Relaxed point defects in BiTa3O9 (P21/m)

Each is one defect in a periodic cell, named by the atoms that it adds and removes. Nearby atoms may have rearranged, and its site needn't be the most stable one. Unless it was free, the lattice is the bulk crystal's, which may come from another functional.

O in place of one Ta atom (Bi8O73Ta23, charge +2, atomic moments summing to 0.9 μB), loosely relaxed in r2SCAN:
104
Lattice="-0.3735 7.5445 8.2417 0.3735 7.5445 -8.2417 -10.7858 7.5445 -0.0111" pbc="T T T"
O -0.52 7.962 -6.479
O -5.915 10.872 -6.478
Ta -7.658 11.368 -5.751
Ta -2.258 11.351 -5.761
Ta -7.709 15.066 -5.798
Ta -2.263 7.509 -5.709
O -2.766 9.419 -5.678
O -7.016 13.236 -5.389
Bi -10.368 16.921 -4.789
Bi -4.995 9.568 -4.636
O -9.211 14.829 -4.567
O -3.768 7.243 -4.415
O -3.783 11.586 -4.395
O -9.098 11.611 -4.35
O -6.353 15.578 -4.045
O -1.28 7.811 -3.88
O -6.632 10.963 -3.88
O -1.292 11.039 -3.876
Bi -5.506 13.449 -3.591
Bi -10.544 13.436 -3.519
O -3.378 9.434 -2.812
O -8.763 9.463 -2.809
O -2.306 5.643 -2.614
O -2.25 13.225 -2.577
O -8.664 16.847 -2.572
Ta -2.765 7.597 -2.472
Ta -2.722 11.27 -2.49
O -7.381 13.156 -2.547
Ta -8.012 11.333 -2.438
O -8.017 15.757 -2.095
O -4.52 7.086 -1.818
O -10.07 14.632 -1.777
O -4.561 14.624 -1.789
O -9.829 19.24 -1.752
O -4.472 11.731 -1.731
O -9.756 11.796 -1.695
O -7.058 7.912 -1.055
O -1.616 3.379 -1.045
O -1.758 7.92 -0.976
O -1.652 10.952 -1.023
O -7.452 15.925 -0.982
O -7.081 18.551 -0.969
O -7.059 10.847 -0.931
O -10.318 9.419 -0.151
O -4.871 9.389 -0.187
O -5.087 16.877 -0.237
O -10.302 16.963 -0.164
Ta 0.001 7.542 -0.097
Ta -5.332 11.226 -0.051
Ta -5.43 7.49 0.004
Ta -10.749 7.556 -0.05
Ta -10.749 11.361 -0.017
Ta -10.778 18.871 -0.011
O -5.878 5.614 0.123
O -5.935 13.155 0.127
O -0.474 13.195 0.127
Ta -5.288 14.947 0.087
O -0.517 5.633 0.206
O -3.721 7.098 0.943
O -9.071 7.165 0.916
O -3.701 4.064 0.987
O -9.092 11.674 1.026
O -3.736 11.674 1.006
O -9.145 14.707 0.961
O -3.687 14.671 0.982
O -9.137 19.237 1.04
O -6.322 7.979 1.648
O -6.372 15.449 1.647
O -1.007 8.035 1.74
O -0.951 10.831 1.732
O -0.876 3.308 1.778
O -6.226 10.753 1.868
Ta -2.677 7.474 2.408
Ta -8.095 15.037 2.442
O -8.6 9.418 2.519
Ta -8.013 11.352 2.482
Ta -2.638 11.389 2.472
O -3.415 9.389 2.569
O -8.561 16.973 2.557
O -2.048 5.661 2.801
O -7.437 13.184 2.798
O -2.116 13.181 2.771
Bi -5.325 9.551 3.62
Bi -10.73 17.047 3.597
O -4.226 11.517 3.832
O -9.549 14.791 3.839
O -4.165 7.252 3.858
O -9.415 11.498 3.912
O -1.736 10.905 4.32
O -7.04 15.351 4.35
O -1.678 7.824 4.385
O -6.971 10.883 4.4
Bi -0.461 5.741 4.644
Bi -5.749 13.359 4.633
O -3.897 9.42 5.378
O -7.956 13.229 5.66
Ta -8.51 15.226 5.719
Ta -3.128 7.609 5.757
Ta -3.066 11.308 5.756
Ta -8.443 11.416 5.789
O -10.265 14.644 6.437
O -4.822 11.7 6.519
O -2.07 7.935 7.228
Ta -5.731 11.28 8.214

O in place of one Ta atom (Bi8O73Ta23, charge -2, atomic moments summing to 0.9 μB), loosely relaxed in r2SCAN:
104
Lattice="-0.3735 7.5445 8.2417 0.3735 7.5445 -8.2417 -10.7858 7.5445 -0.0111" pbc="T T T"
O -0.528 7.979 -6.493
O -5.907 10.874 -6.495
Ta -7.674 11.332 -5.778
Ta -2.25 7.488 -5.722
O -2.759 9.413 -5.695
Ta -2.255 11.357 -5.743
Ta -7.729 15.031 -5.682
O -7.085 13.18 -5.458
Bi -10.362 16.955 -4.707
Bi -4.971 9.536 -4.649
O -9.295 14.802 -4.595
O -3.761 7.222 -4.408
O -3.741 11.531 -4.407
O -9.109 11.566 -4.392
O -6.484 15.365 -4.088
O -1.289 7.817 -3.872
O -6.649 10.924 -3.896
O -1.257 11.032 -3.856
Bi -5.615 13.414 -3.551
Bi -10.626 13.412 -3.512
O -8.813 9.414 -2.834
O -3.389 9.426 -2.818
O -2.23 5.677 -2.552
O -7.539 13.107 -2.559
O -2.269 13.21 -2.594
Ta -8.073 11.324 -2.483
Ta -2.754 11.285 -2.497
O -8.667 16.894 -2.549
Ta -2.756 7.59 -2.446
O -7.912 15.754 -2.09
O -4.509 7.083 -1.806
O -10.185 14.627 -1.793
O -4.547 14.704 -1.79
O -9.855 19.248 -1.758
O -9.827 11.736 -1.702
O -4.463 11.723 -1.717
O -7.037 7.925 -1.085
O -1.65 3.389 -1.007
O -7.058 10.842 -0.998
O -1.677 10.952 -1.026
O -7.034 18.57 -0.982
O -1.802 7.954 -0.925
O -7.334 15.947 -0.949
O -4.873 9.416 -0.168
O -4.966 16.944 -0.18
Ta -0.004 7.531 -0.097
O -10.319 9.42 -0.149
O -10.347 16.962 -0.135
Ta -5.329 3.752 -0.018
Ta -10.71 7.543 -0.021
Ta -5.441 7.516 0.02
Ta -5.396 11.248 -0.034
Ta -0.012 11.315 0
Ta -10.773 11.352 -0.01
O -5.931 13.21 0.046
Ta -5.309 15.01 0.044
O -5.859 5.643 0.135
O -0.474 13.196 0.135
O -0.536 5.623 0.224
O -9.06 7.185 0.935
O -9.137 14.675 0.942
O -3.682 4.126 0.999
O -3.734 7.153 0.984
O -9.123 11.683 1.042
O -3.771 11.706 1.026
O -3.724 14.682 0.992
O -9.111 19.205 0.986
O -6.36 8 1.631
O -6.374 15.473 1.637
O -6.334 10.879 1.717
O -0.912 10.899 1.748
O -0.872 3.284 1.801
O -0.925 7.977 1.768
Ta -2.646 7.509 2.435
Ta -8.101 15.022 2.425
O -3.132 9.435 2.531
Ta -8.032 11.356 2.499
Ta -2.674 11.383 2.485
O -8.574 16.941 2.519
O -8.592 9.427 2.577
O -2.038 13.208 2.742
O -2.026 5.653 2.818
O -7.425 13.193 2.789
Bi -5.348 9.354 3.572
Bi -10.78 17.025 3.563
O -4.105 7.327 3.842
O -9.532 14.751 3.825
O -9.517 11.54 3.909
O -4.091 11.665 3.869
O -7.036 15.36 4.33
O -1.621 7.828 4.402
O -7.037 10.987 4.385
O -1.658 10.959 4.361
Bi -5.756 13.274 4.637
Bi -0.427 5.664 4.659
O -3.757 9.451 5.449
Ta -3.101 7.629 5.74
Ta -3.05 11.301 5.738
O -7.981 13.215 5.664
Ta -8.507 15.196 5.695
Ta -8.443 11.348 5.777
O -4.813 11.74 6.503
O -10.239 14.628 6.458
O -2.043 7.89 7.223

O in place of one Ta atom (Bi8O73Ta23, charge -4, atomic moments summing to 0.9 μB), loosely relaxed in r2SCAN:
104
Lattice="-0.3735 7.5445 8.2417 0.3735 7.5445 -8.2417 -10.7858 7.5445 -0.0111" pbc="T T T"
O -0.598 7.934 -6.578
O -5.925 10.859 -6.492
Ta -2.284 7.47 -5.756
Ta -7.675 11.325 -5.753
Ta -2.298 11.372 -5.769
O -2.759 9.42 -5.672
Ta -7.74 15.04 -5.689
O -7.103 13.176 -5.454
Bi -4.95 9.488 -4.632
O -9.313 14.807 -4.613
Bi -10.4 16.939 -4.59
O -3.742 7.246 -4.383
O -9.123 11.539 -4.382
O -3.75 11.531 -4.382
O -6.477 15.329 -4.119
O -6.656 10.907 -3.892
O -1.237 11.046 -3.854
O -1.235 7.821 -3.846
Bi -10.588 13.418 -3.475
Bi -5.646 13.398 -3.514
O -8.789 9.366 -2.839
O -3.376 9.422 -2.808
O -9.243 17.165 -2.816
O -2.243 5.663 -2.553
O -7.573 13.065 -2.573
O -2.295 13.211 -2.594
Ta -2.75 7.568 -2.465
Ta -8.085 11.263 -2.465
Ta -2.764 11.29 -2.499
O -7.4 16.05 -2.029
O -4.496 7.088 -1.786
O -10.068 14.652 -1.794
O -4.543 14.7 -1.782
O -9.84 11.716 -1.732
O -4.461 11.709 -1.704
O -9.839 19.424 -1.71
O -7.028 7.906 -1.07
O -1.672 3.399 -1.045
O -1.737 7.948 -0.971
O -7.046 10.837 -0.982
O -1.653 10.963 -1.043
O -7.12 18.506 -0.926
O -7.1 15.541 -0.849
O -10.323 9.443 -0.154
O -4.856 9.414 -0.146
Ta -10.72 15.137 -0.142
O -10.302 17.011 -0.149
O -4.849 16.977 -0.134
Ta -0.041 3.838 -0.008
Ta -10.737 7.587 -0.011
Ta -5.4 7.558 0.016
Ta -5.399 11.3 0.012
Ta 0.001 11.383 -0.016
Ta -5.368 15.092 0.023
O -5.847 5.649 0.136
O -5.854 13.184 0.119
O -0.502 5.669 0.162
O -0.508 13.222 0.15
O -9.069 7.204 0.926
O -3.746 4.147 1.012
O -3.711 7.156 0.984
O -9.13 11.674 1.008
O -3.734 11.679 1.027
O -9.118 14.683 0.969
O -3.711 14.703 0.985
O -9.125 19.225 1.023
O -6.357 7.996 1.63
O -0.966 3.375 1.688
O -0.903 7.984 1.743
O -6.337 10.889 1.729
O -0.91 10.911 1.739
O -6.327 15.481 1.719
Ta -2.604 7.506 2.434
O -3.14 9.427 2.526
Ta -8.078 11.354 2.483
Ta -2.643 11.371 2.496
Ta -8.075 15.011 2.452
O -8.57 16.93 2.524
O -8.542 9.434 2.6
O -2.047 5.655 2.812
O -7.389 13.181 2.778
O -2.05 13.204 2.778
Bi -5.343 9.321 3.536
Bi -10.739 16.991 3.601
O -4.115 7.327 3.823
O -9.529 11.689 3.832
O -9.528 14.745 3.823
O -4.107 11.643 3.865
O -1.64 7.852 4.376
O -1.673 10.939 4.365
O -7.082 10.968 4.398
O -7.028 15.335 4.353
Bi -0.356 5.601 4.693
Bi -5.867 13.193 4.681
O -3.79 9.439 5.442
Ta -3.108 7.612 5.714
Ta -3.097 11.287 5.705
O -8 13.158 5.651
Ta -8.494 15.086 5.728
Ta -8.529 11.085 5.751
O -4.874 11.727 6.48
O -10.252 14.641 6.46
O -2.032 7.911 7.175
Ta -5.793 11.308 8.206

O in place of one Ta atom (Bi8O73Ta23, charge -6, atomic moments summing to 0.9 μB), loosely relaxed in r2SCAN:
104
Lattice="-0.3735 7.5445 8.2417 0.3735 7.5445 -8.2417 -10.7858 7.5445 -0.0111" pbc="T T T"
O -0.573 7.917 -6.558
O -5.921 10.845 -6.522
Ta -2.302 7.459 -5.795
Ta -7.662 11.338 -5.776
Ta -2.256 11.33 -5.755
O -2.776 9.412 -5.671
Ta -7.731 15.048 -5.703
O -7.078 13.177 -5.478
Bi -4.965 9.406 -4.669
O -9.3 14.743 -4.617
O -3.719 7.274 -4.354
O -9.129 11.542 -4.425
O -3.73 11.542 -4.366
Bi -10.261 16.889 -4.229
O -6.486 15.349 -4.088
O -6.654 10.903 -3.924
O -1.252 11.045 -3.873
O -1.201 7.799 -3.773
Bi -10.608 13.389 -3.461
Bi -5.655 13.425 -3.519
O -8.29 16.841 -3.064
O -8.754 9.382 -2.89
O -3.342 9.417 -2.772
O -7.586 13.058 -2.608
O -2.231 13.21 -2.57
O -2.219 5.65 -2.541
Ta -8.067 11.248 -2.495
Ta -2.764 11.291 -2.542
Ta -2.733 7.576 -2.443
O -9.962 17.68 -2.157
O -4.477 7.084 -1.765
O -4.51 14.645 -1.796
O -10.078 14.684 -1.805
O -9.817 11.684 -1.73
O -4.444 11.709 -1.701
O -9.661 19.815 -1.584
O -1.643 3.369 -1.064
O -7.04 7.918 -1.066
O -1.599 10.95 -1.087
O -7.021 10.831 -1.01
O -7.068 18.492 -1.009
O -1.725 7.923 -0.929
O -7.102 15.437 -0.871
O -4.866 16.98 -0.164
Ta -10.652 18.741 -0.235
O -10.3 9.396 -0.134
O -4.853 9.394 -0.138
Ta -10.723 14.994 -0.096
Ta -5.572 15.123 -0.104
Ta -5.408 7.541 0.004
Ta -10.776 11.231 -0.017
Ta -5.381 11.308 0.006
Ta -10.778 22.521 0.045
O -5.855 5.639 0.114
O -0.48 5.606 0.166
O -5.848 13.144 0.152
O -0.457 13.141 0.165
O -10.312 16.893 0.158
O -9.052 7.17 0.923
O -3.729 4.131 1.022
O -3.725 7.128 0.999
O -3.697 11.642 1.012
O -9.109 11.671 1.014
O -9.101 14.606 1.004
O -3.703 14.668 1.022
O -9.093 19.159 0.98
O -6.349 7.969 1.638
O -0.944 3.341 1.69
O -6.317 10.859 1.736
O -0.885 10.913 1.694
O -0.906 7.891 1.81
O -6.274 15.524 1.798
Ta -8.031 15.011 2.448
Ta -2.645 7.491 2.459
O -3.117 9.415 2.544
Ta -8.057 11.341 2.493
Ta -2.572 11.372 2.461
O -8.563 16.922 2.506
O -8.522 9.427 2.559
O -2.046 5.638 2.825
O -7.368 13.177 2.764
O -2.027 13.196 2.824
Bi -10.727 17.001 3.471
Bi -5.352 9.389 3.557
O -9.507 14.742 3.822
O -4.099 7.302 3.857
O -9.489 11.634 3.88
O -4.093 11.607 3.856
O -1.64 10.933 4.349
O -7.019 15.359 4.347
O -1.614 7.811 4.408
O -6.983 11.053 4.378
Bi -0.415 5.73 4.675
Bi -5.852 13.14 4.656
O -3.774 9.428 5.448
O -7.923 13.196 5.62
Ta -3.065 11.287 5.686
Ta -8.507 15.114 5.725
Ta -3.12 7.609 5.759
Ta -8.596 11.173 5.771
O -10.275 14.748 6.433
O -4.833 11.726 6.473
O -2.035 7.888 7.218
Ta -5.751 11.283 8.201

O in place of one Bi atom (Bi7O73Ta24, charge +1), loosely relaxed in r2SCAN:
104
Lattice="-0.3735 7.5445 8.2417 0.3735 7.5445 -8.2417 -10.7858 7.5445 -0.0111" pbc="T T T"
Ta 0.336 7.585 -8.209
O -8.759 14.696 -7.267
O -0.591 7.965 -6.587
O -5.887 10.834 -6.484
Ta -2.208 11.358 -5.887
Ta -7.65 11.336 -5.813
Ta -7.779 15.056 -5.753
Ta -2.219 7.548 -5.717
O -2.799 9.468 -5.661
O -7.028 13.177 -5.487
Bi -4.986 9.31 -4.708
O -3.833 7.307 -4.381
O -9.132 11.577 -4.428
O -3.475 11.597 -4.326
O -9.062 14.664 -4.336
O -10.453 18.073 -4.074
O -0.894 11.119 -4.007
O -6.643 10.996 -3.898
O -1.325 7.733 -3.848
O -6.592 15.304 -3.841
Bi -5.567 13.238 -3.725
Bi -0.017 5.836 -3.58
O -8.753 9.422 -2.833
O -3.345 9.443 -2.81
O -8.562 16.979 -2.722
O -2.283 5.644 -2.57
O -7.519 13.167 -2.579
O -2.149 13.197 -2.595
Ta -2.784 7.579 -2.475
Ta -8.092 11.271 -2.506
Ta -8.118 15.17 -2.466
Ta -2.863 11.294 -2.447
O -9.824 11.77 -1.817
O -9.872 14.651 -1.802
O -4.524 7.094 -1.745
O -4.478 11.756 -1.699
O -4.477 14.586 -1.71
O -9.841 19.325 -1.738
O -1.643 3.365 -1.09
O -1.619 10.933 -1.1
O -7.084 7.915 -0.973
O -1.704 7.907 -1.006
O -7.046 10.891 -1.02
O -7.05 15.389 -0.964
O -7.075 18.484 -0.907
O -10.268 9.406 -0.278
O -10.293 16.964 -0.185
O -4.906 9.388 -0.107
Ta -10.763 11.313 -0.076
O -4.898 16.927 -0.126
Ta -5.431 7.443 0.045
Ta -0.031 7.565 -0.027
Ta -5.405 11.216 0.018
Ta -0.026 11.325 -0.02
Ta -5.39 14.974 0.045
Ta -5.329 18.768 -0.021
O -0.455 5.65 0.05
O -0.473 13.199 0.088
O -5.878 5.611 0.155
O -5.884 13.146 0.203
O -3.685 4.189 0.948
O -3.713 7.122 1.005
O -9.108 11.636 0.984
O -3.727 11.659 0.982
O -9.133 14.681 0.956
O -9.116 19.207 0.984
O -3.744 14.722 1.085
O -0.95 3.35 1.565
O -0.922 7.974 1.711
O -6.326 10.856 1.743
O -0.928 10.875 1.733
O -6.311 7.921 1.779
O -6.332 15.478 1.791
Ta -2.633 7.491 2.448
Ta -8.032 11.248 2.434
Ta -8.115 14.996 2.444
Ta -2.675 11.392 2.476
O -8.581 16.939 2.545
O -8.47 9.4 2.619
O -3.174 9.405 2.575
O -1.953 5.661 2.827
O -7.556 13.15 2.826
O -2.041 13.206 2.777
Bi -5.316 9.314 3.564
Bi -10.72 17.134 3.571
O -4.133 7.284 3.847
O -9.875 11.564 3.831
O -4.155 11.592 3.829
O -9.571 14.755 3.854
O -1.67 11.006 4.342
O -1.617 7.798 4.4
O -7.162 11.084 4.369
O -7.064 15.366 4.37
Bi -5.854 13.163 4.623
Bi -0.461 5.935 4.761
O -3.766 9.408 5.416
Ta -3.1 11.283 5.716
O -8.003 13.213 5.665
Ta -3.182 7.6 5.78
Ta -8.473 15.159 5.77
Ta -8.474 11.258 5.872
O -10.279 14.642 6.414
O -4.888 11.695 6.461
O -2.066 7.906 7.206

O in place of one Bi atom (Bi7O73Ta24, charge -1), loosely relaxed in r2SCAN:
104
Lattice="-0.3735 7.5445 8.2417 0.3735 7.5445 -8.2417 -10.7858 7.5445 -0.0111" pbc="T T T"
O -8.752 14.729 -7.252
O -0.605 7.944 -6.649
O -5.925 10.871 -6.516
Ta -2.273 7.538 -5.852
Ta -2.272 11.319 -5.853
O -2.904 9.428 -5.81
Ta -7.657 11.38 -5.805
Ta -7.78 15.082 -5.722
O -7.011 13.201 -5.477
Bi -4.945 9.426 -4.661
O -3.68 7.301 -4.36
O -9.155 11.602 -4.412
O -3.67 11.561 -4.359
O -9.056 14.649 -4.337
O -1.344 8.183 -3.892
O -1.345 10.667 -3.894
O -6.653 11.026 -3.883
O -6.586 15.333 -3.846
O -0.545 9.427 -3.717
Bi -5.506 13.279 -3.672
Bi 0.058 5.559 -3.56
O -8.736 9.43 -2.837
O -8.576 16.975 -2.771
O -3.498 9.429 -2.735
O -2.232 5.708 -2.621
O -7.535 13.174 -2.556
O -2.229 13.152 -2.617
Ta -8.059 11.265 -2.476
Ta -8.15 15.159 -2.503
Ta -2.862 7.583 -2.426
Ta -2.859 11.279 -2.429
O -9.841 11.772 -1.834
O -4.476 14.648 -1.771
O -9.856 14.654 -1.771
O -9.853 19.29 -1.769
O -4.518 7.105 -1.687
O -4.515 11.749 -1.685
O -1.639 3.414 -1.085
O -1.676 7.927 -1.036
O -7.067 7.958 -0.97
O -7.065 10.898 -0.971
O -1.671 10.927 -1.041
O -7.068 15.417 -0.997
O -7.065 18.53 -1.001
O -10.262 9.422 -0.27
O -10.281 16.968 -0.181
O -4.903 16.97 -0.17
O -4.91 9.426 -0.068
Ta -0.018 7.529 -0.029
Ta -10.774 11.272 -0.031
Ta -0.005 11.285 -0.037
Ta -5.412 15.08 -0.034
O -0.441 5.654 0.057
Ta -5.436 7.537 0.097
Ta -5.427 11.3 0.093
O -0.442 13.192 0.059
O -5.873 5.654 0.163
O -5.873 13.198 0.161
O -3.725 4.176 0.965
O -3.707 7.157 1.011
O -9.124 11.674 0.987
O -3.703 11.699 1.009
O -9.115 14.712 0.983
O -3.725 14.679 0.966
O -9.114 19.231 0.982
O -0.977 3.365 1.591
O -0.893 7.949 1.725
O -0.89 10.903 1.727
O -6.297 15.531 1.729
O -6.302 7.932 1.801
O -6.298 10.924 1.802
Ta -8.035 15.027 2.438
Ta -2.629 7.472 2.474
Ta -8.151 11.328 2.518
Ta -2.624 11.387 2.472
O -8.399 9.432 2.613
O -3.099 9.429 2.576
O -8.56 16.974 2.558
O -2.015 5.607 2.814
O -7.382 13.205 2.763
O -2.02 13.251 2.816
Bi -5.37 9.438 3.546
Bi -10.669 16.982 3.584
O -4.109 7.268 3.837
O -4.109 11.585 3.835
O -9.525 14.799 3.831
O -9.427 11.757 3.903
O -1.589 7.777 4.369
O -6.956 11.07 4.393
O -1.587 11.08 4.368
O -7.024 15.376 4.361
Bi -5.88 13.136 4.571
Bi -0.319 5.763 4.675
O -3.702 9.43 5.417
Ta -3.116 7.57 5.724
Ta -8.52 11.248 5.735
Ta -3.115 11.29 5.723
O -7.906 13.23 5.685
Ta -8.437 15.141 5.767
O -10.215 14.626 6.407
O -4.847 11.751 6.472
O -2.014 7.899 7.159
Ta -0.373 7.539 8.225
Ta -5.78 11.302 8.204

O in place of one Bi atom (Bi7O73Ta24, charge -3), loosely relaxed in r2SCAN:
104
Lattice="-0.3735 7.5445 8.2417 0.3735 7.5445 -8.2417 -10.7858 7.5445 -0.0111" pbc="T T T"
O -8.765 14.697 -7.268
O -0.612 7.933 -6.631
O -5.945 10.864 -6.511
Ta -7.683 11.395 -5.799
Ta -7.772 15.082 -5.756
Ta -2.23 7.538 -5.744
Ta -2.22 11.326 -5.748
O -2.834 9.432 -5.64
O -6.999 13.206 -5.484
Bi -4.988 9.444 -4.702
O -3.837 7.253 -4.387
O -9.153 11.587 -4.425
O -3.841 11.606 -4.389
O -9.084 14.615 -4.392
O -1.342 7.741 -3.862
O -6.654 11.05 -3.883
O -1.343 11.125 -3.865
O -6.69 15.447 -3.858
Bi -0.067 5.749 -3.616
Bi -5.433 13.146 -3.643
O -9.101 16.969 -3.121
O -8.769 9.432 -2.841
O -3.4 9.433 -2.809
O -2.263 5.642 -2.568
O -7.631 13.187 -2.6
O -2.265 13.222 -2.569
Ta -2.757 7.597 -2.502
Ta -8.136 11.282 -2.504
Ta -2.763 11.275 -2.503
Ta -8.151 15.126 -2.545
O -4.523 7.102 -1.77
O -9.867 11.758 -1.794
O -4.524 11.761 -1.766
O -9.896 14.655 -1.786
O -8.439 16.979 -1.782
O -9.9 19.286 -1.793
O -4.437 14.656 -1.73
O -1.643 3.349 -1.08
O -7.077 7.927 -1.025
O -1.703 7.908 -1.011
O -7.075 10.934 -1.024
O -1.706 10.95 -1.016
O -6.996 15.168 -1.025
O -6.993 18.782 -1.025
O -10.257 9.417 -0.219
O -4.956 16.976 -0.159
O -4.892 9.431 -0.118
O -10.39 16.966 -0.131
Ta -5.372 3.791 -0.014
Ta -0.034 7.49 -0.024
Ta -5.42 7.55 0.015
Ta -10.782 11.25 -0.046
Ta -5.417 11.313 0.015
Ta -0.017 11.28 -0.038
Ta -5.374 15.071 -0.015
Ta -0.022 15.061 -0.02
O -0.491 5.643 0.078
O -0.493 13.196 0.079
O -5.81 5.694 0.233
O -5.809 13.169 0.236
O -3.698 7.197 0.971
O -9.138 11.703 0.972
O -3.695 11.665 0.97
O -9.13 14.714 0.972
O -9.129 19.232 0.965
O -3.722 4.139 1.056
O -3.721 14.724 1.054
O -0.984 3.377 1.604
O -6.32 7.958 1.748
O -0.916 7.956 1.728
O -6.318 10.904 1.749
O -0.915 10.897 1.728
O -6.321 15.543 1.728
Ta -8.053 15.016 2.446
Ta -2.664 7.495 2.464
O -8.469 9.431 2.52
Ta -8.142 11.329 2.484
Ta -2.66 11.366 2.463
O -8.543 16.977 2.549
O -3.171 9.431 2.551
O -2.019 5.662 2.781
O -7.374 13.202 2.757
O -2.016 13.2 2.782
Bi -5.401 9.435 3.509
Bi -10.718 16.973 3.557
O -4.146 7.25 3.828
O -4.141 11.611 3.829
O -9.456 11.793 3.85
O -9.524 14.819 3.821
O -1.643 7.85 4.348
O -1.636 11.016 4.347
O -7.067 10.952 4.383
O -7.027 15.352 4.362
Bi -0.436 5.562 4.63
Bi -5.795 13.29 4.605
O -3.795 9.432 5.404
O -8.002 13.22 5.645
Ta -3.108 7.609 5.723
Ta -8.517 11.283 5.694
Ta -3.109 11.26 5.721
Ta -8.519 15.123 5.739
O -10.244 14.638 6.447
O -4.806 11.752 6.516
O -2.019 7.962 7.168

O in place of one Bi atom (Bi7O73Ta24, charge -5), loosely relaxed in r2SCAN:
104
Lattice="-0.3735 7.5445 8.2417 0.3735 7.5445 -8.2417 -10.7858 7.5445 -0.0111" pbc="T T T"
O -8.722 14.709 -7.245
O -0.6 7.561 -6.727
O -5.928 10.853 -6.473
O -3.361 9.428 -5.932
Ta -7.675 11.387 -5.787
Ta -7.755 15.071 -5.702
Ta -2.15 7.801 -5.613
Ta -2.152 11.056 -5.613
O -6.99 13.197 -5.482
O -1.17 9.429 -5.325
Bi -5.046 9.423 -4.611
O -9.138 11.585 -4.422
O -9.071 14.643 -4.355
O -3.75 7.334 -4.327
O -3.75 11.524 -4.326
O -6.667 11.083 -3.876
O -6.595 15.319 -3.851
O -1.284 7.628 -3.726
O -1.284 11.226 -3.726
Bi -0.032 5.761 -3.595
Bi -5.45 13.203 -3.628
O -8.733 9.427 -2.836
O -3.301 9.428 -2.758
O -8.524 16.972 -2.764
O -2.28 5.613 -2.487
Ta -8.095 11.28 -2.49
O -7.532 13.174 -2.543
O -2.278 13.243 -2.487
Ta -2.775 7.562 -2.439
Ta -2.775 11.292 -2.439
Ta -8.057 15.162 -2.443
O -9.824 11.768 -1.814
O -9.833 14.707 -1.792
O -9.833 19.237 -1.79
O -4.522 7.097 -1.726
O -4.521 11.76 -1.726
O -4.45 14.666 -1.711
O -1.606 3.319 -1.088
O -7.066 7.947 -0.995
O -1.697 7.943 -0.959
O -7.066 10.909 -0.995
O -1.697 10.914 -0.957
O -7.031 15.387 -0.951
O -7.031 18.557 -0.953
O -10.268 9.428 -0.154
O -10.233 16.972 -0.206
O -4.931 16.972 -0.204
O -0.413 5.707 -0.09
O -4.91 9.428 -0.114
O -0.413 13.149 -0.087
Ta -0.004 7.56 -0.04
Ta -10.749 11.32 -0.049
Ta -0.003 11.295 -0.04
Ta -5.248 3.78 0.092
Ta -5.413 7.535 0.057
Ta -5.413 11.322 0.059
Ta -5.246 15.077 0.091
O -5.851 5.655 0.173
O -5.851 13.2 0.174
O -3.709 7.166 1.011
O -9.097 11.692 0.998
O -3.708 11.689 1.012
O -9.126 14.693 0.991
O -9.126 19.25 0.991
O -3.686 4.102 1.101
O -3.684 14.754 1.101
O -0.976 3.751 1.514
O -0.888 7.956 1.734
O -0.888 10.897 1.735
O -6.3 7.929 1.764
O -6.3 10.925 1.764
O -6.301 15.546 1.771
Ta -2.618 7.422 2.496
Ta -8.13 11.328 2.54
Ta -2.616 11.436 2.498
Ta -8.049 15.011 2.454
O -8.543 16.972 2.549
O -8.397 9.427 2.6
O -3.154 9.427 2.563
O -7.365 13.202 2.76
O -2.059 5.628 2.854
O -2.059 13.229 2.852
Bi -5.276 9.426 3.52
Bi -10.712 16.974 3.581
O -9.511 14.815 3.82
O -4.133 7.269 3.852
O -4.133 11.584 3.852
O -9.444 11.756 3.887
O -1.639 7.857 4.36
O -1.64 10.998 4.36
O -6.967 11.08 4.391
O -7.04 15.316 4.365
Bi -0.412 5.553 4.644
Bi -5.828 13.189 4.615
O -3.806 9.427 5.424
Ta -3.099 7.602 5.748
Ta -3.1 11.254 5.747
O -7.905 13.225 5.698
Ta -8.434 11.236 5.798
Ta -8.469 15.118 5.751
O -10.197 14.632 6.427
O -4.825 11.733 6.529
O -1.98 7.992 7.154
Ta -11.122 15.079 8.193
